Relaxed crystal structures

Mg3TeO6 (P21/c), relaxed in r2SCAN:
{"group": "P2_1/c", "cell": {"a": 5.126, "b": 5.285, "c": 9.139, "beta": 123.33}, "sites": [["Mg", "2a", 0, 0, 0], ["Mg", "4e", 0.2193, 0.0486, 0.7296], ["Te", "2d", 0.5, 0, 0.5], ["O", "4e", 0.1376, 0.1789, 0.451], ["O", "4e", 0.2374, 0.7038, 0.4102], ["O", "4e", 0.4008, 0.0848, 0.2689]]}
